Relaxed surfaces of NbW2B4 (Immm)

Miller indices refer to the conventional cell with roughly a = 3.1 Å, b = 3.2 Å, c = 13.9 Å. A slab's termination, or an adsorbate's site, needn't be the most stable one. Unless it was free, the lattice is the bulk crystal's, which may come from another functional.

A (001) slab (16 B, 4 Nb and 8 W atoms), relaxed in RPBE with the first 15 atoms held:
28
Lattice="4.4938 0 0 0.1714 4.4905 0 0 0 28.7628" pbc="T T F"
B 0 0 6.316
Nb 2.247 0 7.134
Nb 0.086 2.245 7.134
B 2.333 2.245 7.92
B 0 0 8.04
B 3.397 1.139 8.956
B 1.268 3.351 8.956
W 1.167 1.123 9.683
W 3.498 3.367 9.683
W 3.413 1.123 11.454
W 1.252 3.368 11.454
B 1.166 1.123 12.154
B 3.499 3.368 12.154
B 2.247 0 13.131
B 0.086 2.245 13.131
Nb 0 0 14.051
Nb 2.333 2.245 14.066
B 2.247 0 14.973
B 0.086 2.245 14.973
B 1.159 1.115 15.978
B 3.507 3.375 15.978
W 3.402 1.134 16.624
W 1.263 3.357 16.624
W 1.127 1.085 18.49
W 3.538 3.406 18.49
B 3.38 1.157 19.03
B 1.286 3.333 19.03
B 2.333 2.245 19.84

A (001) slab with O added as an adsorbate (32 B, 8 Nb, 1 O and 16 W atoms), relaxed in RPBE with the first 30 atoms held:
57
Lattice="-4.3223 4.4905 0 -4.6652 -4.4905 0 0 0 28.7628" pbc="T T F"
B -2.333 -2.245 6.428
B -2.161 2.245 6.428
B -3.38 -1.157 7.233
B -5.607 1.157 7.233
B -1.113 1.157 7.233
B -3.209 3.334 7.233
W -3.536 -3.404 7.783
W -5.623 -1.087 7.783
W -1.129 -1.087 7.783
W -3.365 1.087 7.783
W -3.404 -1.132 9.639
W -5.584 1.132 9.639
W -1.09 1.132 9.639
W -3.233 3.358 9.639
B -3.499 -3.368 10.31
B -5.66 -1.123 10.31
B -1.166 -1.123 10.31
B -3.327 1.123 10.31
B -4.58 -2.245 11.287
B -6.741 0 11.287
B -2.247 0 11.287
B -4.408 2.245 11.287
Nb -2.333 -2.245 12.209
Nb -4.494 0 12.209
Nb 0 0 12.209
Nb -2.161 2.245 12.209
B -4.58 -2.245 13.131
B -6.741 0 13.131
B -2.247 0 13.131
B -4.408 2.245 13.131
B -5.663 -1.126 14.102
B -7.814 1.128 14.098
B -3.324 1.126 14.102
B -5.494 3.361 14.098
W -3.419 -1.117 14.823
W -5.565 1.113 14.831
W -1.078 1.12 14.827
W -3.249 3.376 14.828
W -3.496 -3.36 16.59
W -5.674 -1.155 16.601
W -1.174 -1.125 16.59
W -3.295 1.135 16.601
B -3.406 -1.131 17.274
B -5.581 1.129 17.294
B -1.082 1.124 17.377
B -3.235 3.361 17.353
B -4.476 -0.018 18.215
B -4.312 4.48 18.244
B -2.342 -2.235 18.345
B -2.168 2.252 18.343
Nb -6.712 0.005 19.125
Nb -4.414 2.217 19.125
Nb -4.591 -2.237 19.178
Nb -2.255 0.012 19.178
B -4.495 0.002 19.966
B -4.268 4.434 20.069
O -0.824 0.856 20.677

A (001) slab with O added as an adsorbate (32 B, 8 Nb, 1 O and 16 W atoms), relaxed in RPBE with the first 30 atoms held:
57
Lattice="-4.3223 4.4905 0 -4.6652 -4.4905 0 0 0 28.7628" pbc="T T F"
B -2.333 -2.245 6.428
B -2.161 2.245 6.428
B -3.38 -1.157 7.233
B -5.607 1.157 7.233
B -1.113 1.157 7.233
B -3.209 3.334 7.233
W -3.536 -3.404 7.783
W -5.623 -1.087 7.783
W -1.129 -1.087 7.783
W -3.365 1.087 7.783
W -3.404 -1.132 9.639
W -5.584 1.132 9.639
W -1.09 1.132 9.639
W -3.233 3.358 9.639
B -3.499 -3.368 10.31
B -5.66 -1.123 10.31
B -1.166 -1.123 10.31
B -3.327 1.123 10.31
B -4.58 -2.245 11.287
B -6.741 0 11.287
B -2.247 0 11.287
B -4.408 2.245 11.287
Nb -2.333 -2.245 12.209
Nb -4.494 0 12.209
Nb 0 0 12.209
Nb -2.161 2.245 12.209
B -4.58 -2.245 13.131
B -6.741 0 13.131
B -2.247 0 13.131
B -4.408 2.245 13.131
B -3.498 -3.367 14.096
B -5.664 -1.127 14.1
B -1.171 -1.127 14.101
B -3.326 1.124 14.1
W -3.411 -1.125 14.83
W -5.577 1.125 14.83
W -1.075 1.117 14.828
W -3.247 3.374 14.828
W -3.504 -3.373 16.595
W -5.663 -1.125 16.581
W -1.161 -1.118 16.606
W -3.324 1.126 16.558
B -3.395 -1.133 17.329
B -5.584 1.142 17.329
B -1.101 1.142 17.312
B -3.223 3.347 17.312
B -4.652 -4.478 18.228
B -4.472 0.021 18.218
B -2.349 -2.261 18.334
B -2.17 2.236 18.343
Nb -4.578 -2.208 19.129
Nb -6.703 0.001 19.129
Nb -2.268 -0.004 19.169
Nb -4.413 2.224 19.169
B -4.501 -0.007 19.96
B -4.609 -4.436 20.062
O -0.865 -0.832 20.66

A (001) slab with O added as an adsorbate (32 B, 8 Nb, 1 O and 16 W atoms), relaxed in RPBE with the first 30 atoms held:
57
Lattice="-4.3223 4.4905 0 -4.6652 -4.4905 0 0 0 28.7628" pbc="T T F"
B -4.494 0 6.316
B 0 0 6.316
Nb -4.58 -2.245 7.134
Nb -6.741 0 7.134
Nb -2.247 0 7.134
Nb -4.408 2.245 7.134
B -2.333 -2.245 7.92
B -2.161 2.245 7.92
B -4.494 0 8.04
B 0 0 8.04
B -3.397 -1.139 8.956
B -5.59 1.139 8.956
B -1.097 1.139 8.956
B -3.226 3.351 8.956
W -3.498 -3.367 9.683
W -5.661 -1.123 9.683
W -1.167 -1.123 9.683
W -3.327 1.123 9.683
W -3.413 -1.123 11.454
W -5.574 1.123 11.454
W -1.081 1.123 11.454
W -3.242 3.368 11.454
B -3.499 -3.368 12.154
B -5.66 -1.123 12.154
B -1.166 -1.123 12.154
B -3.327 1.123 12.154
B -4.58 -2.245 13.131
B -6.741 0 13.131
B -2.247 0 13.131
B -4.408 2.245 13.131
Nb -4.664 -4.489 14.049
Nb -2.332 -2.245 14.045
Nb -4.495 -0.001 14.049
Nb -2.161 2.245 14.074
B -4.59 -2.248 14.975
B -6.744 -0.011 14.975
B -2.242 0.01 14.973
B -4.398 2.25 14.973
B -3.506 -3.375 15.964
B -5.654 -1.116 16.017
B -1.159 -1.115 15.97
B -3.333 1.117 16.009
W -3.376 -1.153 16.589
W -5.603 1.161 16.589
W -5.723 -3.388 16.656
W -7.926 -1.099 16.656
W -5.618 -1.082 18.494
W -3.359 1.093 18.474
W -3.525 -3.393 18.589
W -1.222 -1.176 18.593
B -3.424 -1.117 18.857
B -5.569 1.112 18.857
B -1.127 1.153 19.076
B -3.213 3.321 19.076
B -2.166 2.241 19.856
B -2.259 -2.174 20.209
O -3.106 -2.99 20.779
